Relaxed structures: Ia-3 Dy2O3(110) on Pnma SnS(100)

2 cells of Dy2O3(110) on 9 of SnS(100), with [1-11] along [02-1]; the film is strained by +2.6% and −2.7% in the plane and −0.1% along its normal. The learned potential PET-MAD placed the film on the substrate, for up to three pairs of terminations. DFT then relaxed up to 6 Å on each side of the interface, with the rest of the substrate held and the rest of the film rigid, and the same atoms of each slab alone.

The strained slab of Ia-3 Dy2O3(110) alone (80 Dy and 120 O atoms), relaxed in r2SCAN+rVV10:
200
Lattice="-7.9245 4.4259 0 -11.8867 -13.2777 0 0 0 30.24" pbc="T T F"
O -10.236 -6.197 6.535
O -8.255 2.655 6.535
O -12.978 -7.895 6.635
Dy -14.854 -6.781 6.608
O -12.241 -3.312 6.585
Dy -4.949 -2.355 6.608
O -10.997 0.957 6.635
O -2.336 1.114 6.585
Dy -13.78 -9.987 6.846
Dy -8.808 -7.737 6.846
O -16.601 -5.462 6.758
Dy -11.799 -1.136 6.846
O -6.696 -1.036 6.758
Dy -6.827 1.115 6.846
Dy -12.185 -12.922 7.026
O -11.782 -10.719 6.997
O -15.673 -8.653 6.981
O -5.767 -4.228 6.981
Dy -10.204 -4.07 7.026
O -9.801 -1.867 6.997
O -7.27 -7.12 8.187
Dy -11.801 -6.886 8.162
O -5.289 1.732 8.187
Dy -9.82 1.966 8.162
O -13.935 -5.869 8.319
O -4.029 -1.444 8.319
Dy -10.195 -10.445 8.418
Dy -8.213 -1.593 8.418
O -18.366 -8.258 8.468
O -8.461 -3.832 8.468
Dy -13.199 -3.735 8.537
Dy -3.293 0.691 8.537
O -9.982 -8.133 8.596
O -8.001 0.718 8.596
Dy -16.562 -9.457 8.834
Dy -6.656 -5.032 8.834
O -14.462 -10.48 8.865
O -11.208 -4.755 8.859
O -12.481 -1.628 8.864
O -1.303 -0.329 8.859
O -11.629 -10.767 10.225
Dy -8.389 -7.842 10.199
O -12.599 -7.578 10.213
O -9.648 -1.916 10.225
Dy -6.408 1.01 10.199
O -10.618 1.274 10.213
O -16.702 -5.674 10.321
O -6.797 -1.248 10.321
Dy -19.552 -8.567 10.421
Dy -14.574 -6.367 10.433
Dy -9.646 -4.141 10.421
Dy -4.669 -1.941 10.433
O -15.484 -8.399 10.52
O -5.579 -3.973 10.52
O -8.011 -5.678 10.609
O -14.225 -4.081 10.591
O -4.319 0.345 10.591
O -6.03 3.173 10.609
Dy -13.481 -9.611 10.669
Dy -11.5 -0.759 10.67
O -11.113 -4.883 11.948
O -1.207 -0.458 11.948
Dy -10.273 -10.168 12.024
O -9.612 -7.935 12.037
Dy -8.292 -1.316 12.024
O -7.631 0.917 12.037
O -14.809 -10.636 12.187
O -12.828 -1.784 12.187
Dy -16.632 -9.277 12.275
Dy -11.678 -7.063 12.277
Dy -6.726 -4.851 12.275
Dy -9.697 1.789 12.277
O -18.453 -7.914 12.365
O -8.547 -3.488 12.365
O -13.743 -6.189 12.518
Dy -13.085 -3.958 12.529
O -3.838 -1.763 12.518
Dy -3.179 0.468 12.529
O -12.245 -9.241 12.605
O -10.264 -0.389 12.605
Dy -9.852 -4.498 13.894
Dy -7.87 4.354 13.894
O -9.168 -10.039 13.977
O -15.371 -8.457 13.961
O -5.465 -4.031 13.961
O -7.187 -1.187 13.977
Dy -13.716 -9.964 14.143
Dy -8.782 -7.759 14.143
O -7.883 -5.717 14.055
Dy -11.734 -1.112 14.143
Dy -6.801 1.093 14.143
O -5.902 3.135 14.055
O -14.583 -4.025 14.23
O -4.677 0.401 14.23
O -13.693 -12.203 14.325
O -10.738 -6.53 14.308
O -11.712 -3.351 14.325
O -8.757 2.322 14.308
Dy -14.991 -6.306 14.389
Dy -5.086 -1.88 14.389
O -12.198 -9.357 15.681
O -10.217 -0.505 15.681
Dy -16.741 -9.075 15.755
O -18.845 -8.076 15.768
Dy -6.835 -4.649 15.755
O -8.939 -3.651 15.768
O -13.365 -6.009 15.917
O -3.459 -1.583 15.917
Dy -10.195 -10.383 16.009
Dy -13.164 -3.745 16.008
Dy -8.213 -1.531 16.009
Dy -3.259 0.681 16.008
O -14.948 -10.332 16.098
O -12.967 -1.48 16.098
O -9.469 -8.265 16.25
Dy -11.572 -7.267 16.26
O -16.115 -6.985 16.335
O -6.21 -2.559 16.335
O -7.488 0.587 16.25
Dy -9.591 1.585 16.26
Dy -13.323 -10.035 17.628
Dy -11.342 -1.184 17.628
O -17.571 -9.807 17.709
O -7.666 -5.381 17.709
O -14.617 -4.135 17.693
O -4.712 0.29 17.693
O -11.747 -3.462 17.788
O -1.841 0.964 17.788
Dy -19.529 -8.581 17.876
Dy -14.597 -6.376 17.873
Dy -9.624 -4.155 17.876
Dy -4.691 -1.95 17.873
O -11.219 -10.727 18.041
O -10.524 -6.197 17.961
O -9.238 -1.875 18.041
O -8.543 2.655 17.961
O -12.944 -7.882 18.055
Dy -8.551 -7.413 18.122
O -10.963 0.97 18.055
Dy -6.57 1.439 18.122
O -16.082 -7.077 19.397
O -6.177 -2.651 19.397
O -14.57 -10.142 19.489
Dy -13.242 -3.518 19.49
O -12.589 -1.29 19.489
Dy -3.337 0.908 19.49
Dy -16.643 -9.277 19.721
O -9.85 -8.42 19.68
Dy -11.664 -7.054 19.735
Dy -6.737 -4.851 19.721
O -7.869 0.432 19.68
Dy -9.683 1.798 19.735
O -13.488 -5.691 19.808
O -3.583 -1.266 19.808
Dy -10.113 -10.602 19.969
O -18.706 -8.403 20.016
O -8.8 -3.977 20.016
Dy -8.132 -1.75 19.969
O -7.31 -7.033 20.089
O -5.329 1.818 20.089
Dy -14.76 -6.673 21.372
O -12.087 -3.375 21.421
Dy -4.854 -2.247 21.372
O -2.182 1.051 21.421
O -12.831 -7.923 21.467
O -10.413 -6.239 21.473
O -10.85 0.929 21.467
O -8.432 2.613 21.473
Dy -13.718 -9.954 21.619
Dy -11.737 -1.102 21.619
O -15.695 -8.729 21.723
Dy -8.771 -7.748 21.73
O -5.789 -4.303 21.723
Dy -6.79 1.104 21.73
O -11.584 -10.68 21.753
O -16.679 -5.581 21.819
O -9.603 -1.828 21.753
O -6.774 -1.155 21.819
Dy -11.956 -12.965 22.04
Dy -9.975 -4.113 22.04
O -7.202 -7.055 23.105
O -13.832 -5.797 23.13
O -3.926 -1.371 23.13
O -5.22 1.797 23.105
Dy -11.777 -6.774 23.167
Dy -9.796 2.078 23.167
Dy -10.19 -10.369 23.339
Dy -13.094 -3.724 23.343
Dy -8.209 -1.517 23.339
Dy -3.189 0.702 23.343
Dy -16.481 -9.534 23.542
O -18.166 -8.131 23.511
Dy -6.576 -5.108 23.542
O -8.26 -3.705 23.511
O -10.255 -8.262 23.559
O -8.274 0.59 23.559
O -14.485 -10.395 23.664
O -11.242 -4.766 23.734
O -12.504 -1.544 23.664
O -1.336 -0.34 23.734
